Relaxed surfaces of BeNi2Al (Fm-3m)

Miller indices refer to the conventional cell with roughly a = 5.5 Å. A slab's termination, or an adsorbate's site, needn't be the most stable one. Unless it was free, the lattice is the bulk crystal's, which may come from another functional.

A (110) slab (7 Al, 7 Be and 14 Ni atoms), relaxed in r2SCAN:
28
Lattice="3.8834 0 0 0 5.492 0 0 0 25.6302" pbc="T T F"
Al 0 2.746 6.791
Be 0 0 7.085
Ni 1.942 1.378 7.104
Ni 1.942 4.114 7.104
Ni 0 1.409 8.929
Be 1.942 2.746 8.928
Ni 0 4.083 8.929
Al 1.942 0 8.96
Be 0 0 10.857
Ni 1.942 1.378 10.871
Al 0 2.746 10.888
Ni 1.942 4.114 10.871
Al 1.942 0 12.815
Ni 0 1.366 12.815
Be 1.942 2.746 12.815
Ni 0 4.126 12.815
Al 0 2.746 14.742
Be 0 0 14.774
Ni 1.942 1.378 14.759
Ni 1.942 4.114 14.759
Al 1.942 0 16.67
Ni 0 1.409 16.701
Be 1.942 2.746 16.702
Ni 0 4.083 16.701
Be 0 0 18.546
Ni 1.942 1.378 18.527
Ni 1.942 4.114 18.527
Al 0 2.746 18.839

A (331) slab (18 Al, 18 Be and 36 Ni atoms), relaxed in r2SCAN:
72
Lattice="3.8834 0 0 0 16.9274 0 0 0 25.3195" pbc="T T F"
Be 0 16.593 7.266
Al 0 14.067 7.424
Al 1.942 5.588 7.49
Ni 0 6.879 7.559
Ni 1.942 15.392 7.592
Ni 0 4.338 8.065
Ni 1.942 12.888 8.125
Be 1.942 3.109 8.323
Be 0 11.637 8.36
Ni 0 1.821 8.639
Al 0 8.995 8.629
Al 1.942 0.515 8.658
Ni 1.942 10.365 8.674
Ni 1.942 7.609 9.086
Ni 0 16.003 9.27
Be 0 6.182 9.529
Be 1.942 14.655 9.631
Ni 1.942 4.891 9.859
Ni 0 13.407 9.876
Al 0 3.555 10.212
Al 1.942 12.044 10.257
Ni 1.942 2.188 10.455
Ni 0 10.673 10.463
Be 1.942 9.376 10.723
Be 0 0.892 10.758
Ni 0 8.087 10.964
Ni 1.942 16.518 11.019
Al 1.942 6.742 11.312
Al 0 15.155 11.466
Ni 0 5.395 11.693
Ni 1.942 13.808 11.807
Be 1.942 3.981 12.027
Be 0 12.435 12.078
Ni 0 2.644 12.359
Ni 1.942 11.117 12.412
Al 1.942 1.336 12.66
Al 0 9.8 12.66
Ni 1.942 8.483 12.907
Ni 0 0.029 12.96
Be 0 7.165 13.242
Be 1.942 15.619 13.292
Ni 1.942 5.793 13.512
Ni 0 14.205 13.626
Al 0 4.445 13.854
Al 1.942 12.858 14.007
Ni 1.942 3.082 14.3
Ni 0 11.514 14.356
Be 0 1.781 14.561
Be 1.942 10.224 14.596
Ni 1.942 0.484 14.864
Ni 0 8.928 14.857
Al 1.942 7.557 15.062
Al 0 16.045 15.107
Ni 0 6.193 15.444
Ni 1.942 14.709 15.461
Be 1.942 4.945 15.688
Be 0 13.418 15.79
Ni 0 3.597 16.049
Ni 1.942 11.991 16.233
Ni 1.942 9.235 16.646
Ni 0 0.852 16.681
Al 1.942 2.157 16.662
Al 0 10.605 16.69
Be 0 7.963 16.96
Be 1.942 16.491 16.996
Ni 1.942 6.712 17.194
Ni 0 15.262 17.254
Ni 1.942 4.208 17.728
Ni 0 12.721 17.761
Al 1.942 14.012 17.829
Al 0 5.533 17.895
Be 0 3.007 18.053

A (111) slab (10 Al, 10 Be and 20 Ni atoms), relaxed in r2SCAN with the first 18 atoms held:
40
Lattice="3.8834 0 0 0 6.7263 0 0 0 29.834" pbc="T T F"
Ni 0 0 11.746
Ni 1.942 3.363 11.746
Be 0 2.242 12.539
Be 1.942 5.605 12.539
Ni 1.942 1.121 13.332
Ni 0 4.484 13.332
Al 0 0 14.124
Al 1.942 3.363 14.124
Ni 0 2.242 14.917
Ni 1.942 5.605 14.917
Be 1.942 1.121 15.71
Be 0 4.484 15.71
Ni 0 0 16.502
Ni 1.942 3.363 16.502
Al 0 2.242 17.295
Al 1.942 5.605 17.295
Ni 1.942 1.121 18.088
Ni 0 4.484 18.088
Ni 0 0.037 7.358
Al 0 2.362 7.738
Al 1.942 5.458 7.687
Ni 1.942 1.101 8.574
Ni 0 4.522 8.648
Be 1.942 3.363 9.331
Be 0 0.014 9.463
Ni 0 2.268 10.132
Ni 1.942 5.589 10.173
Al 1.942 1.128 10.939
Al 0 4.484 10.981
Be 1.942 3.361 18.916
Be 0 6.722 18.859
Ni 1.942 5.669 19.622
Ni 0 2.178 19.662
Al 0 4.466 20.376
Al 1.942 1.147 20.717
Ni 0 6.679 21.161
Ni 1.942 3.413 21.292
Be 0 2.388 21.868
Be 1.942 5.576 21.909
Ni 0 4.519 22.589

A (210) slab (18 Al, 18 Be and 36 Ni atoms), relaxed in r2SCAN:
72
Lattice="5.492 0 0 0 12.2804 0 0 0 25.0324" pbc="T T F"
Al 2.746 3.589 7.05
Be 0 3.498 7.271
Ni 1.364 1.841 7.745
Ni 4.128 1.841 7.745
Ni 1.302 8.157 7.764
Ni 4.19 8.157 7.764
Al 0 6.211 7.999
Al 2.746 12.198 8.033
Be 2.746 6.329 8.244
Be 0 0.03 8.285
Ni 1.362 4.409 8.781
Ni 4.13 4.409 8.781
Ni 1.322 10.469 8.825
Ni 4.17 10.469 8.825
Al 0 2.507 9.511
Be 2.746 2.511 9.471
Be 0 8.644 9.481
Al 2.746 8.653 9.486
Ni 1.408 0.615 10.043
Ni 4.084 0.615 10.043
Ni 1.345 6.759 10.024
Ni 4.147 6.759 10.024
Be 2.746 11.031 10.623
Be 0 4.931 10.666
Al 2.746 4.942 10.653
Al 0 11.063 10.669
Ni 1.389 3.086 11.304
Ni 4.103 3.086 11.304
Ni 1.359 9.201 11.319
Ni 4.133 9.201 11.319
Be 0 1.228 11.879
Al 2.746 1.227 11.904
Al 0 7.347 11.897
Be 2.746 7.361 11.87
Ni 1.386 5.526 12.516
Ni 4.106 5.526 12.516
Ni 1.374 11.666 12.516
Ni 4.118 11.666 12.516
Al 0 3.706 13.136
Al 2.746 9.826 13.129
Be 2.746 3.691 13.163
Be 0 9.824 13.153
Ni 1.359 1.851 13.713
Ni 4.133 1.851 13.713
Ni 1.389 7.967 13.728
Ni 4.103 7.967 13.728
Be 2.746 0.022 14.409
Be 0 6.121 14.366
Al 2.746 6.111 14.38
Al 0 12.27 14.363
Ni 1.345 4.293 15.008
Ni 4.147 4.293 15.008
Ni 1.408 10.437 14.989
Ni 4.084 10.437 14.989
Al 2.746 2.399 15.547
Al 0 8.546 15.521
Be 0 2.408 15.551
Be 2.746 8.541 15.562
Ni 1.322 0.583 16.208
Ni 4.17 0.583 16.208
Ni 1.362 6.644 16.252
Ni 4.13 6.644 16.252
Be 0 11.022 16.747
Be 2.746 4.724 16.789
Al 0 4.842 17.033
Al 2.746 11.135 16.999
Ni 1.302 2.895 17.268
Ni 4.19 2.895 17.268
Ni 1.364 9.211 17.287
Ni 4.128 9.211 17.287
Be 0 7.555 17.762
Al 2.746 7.464 17.983
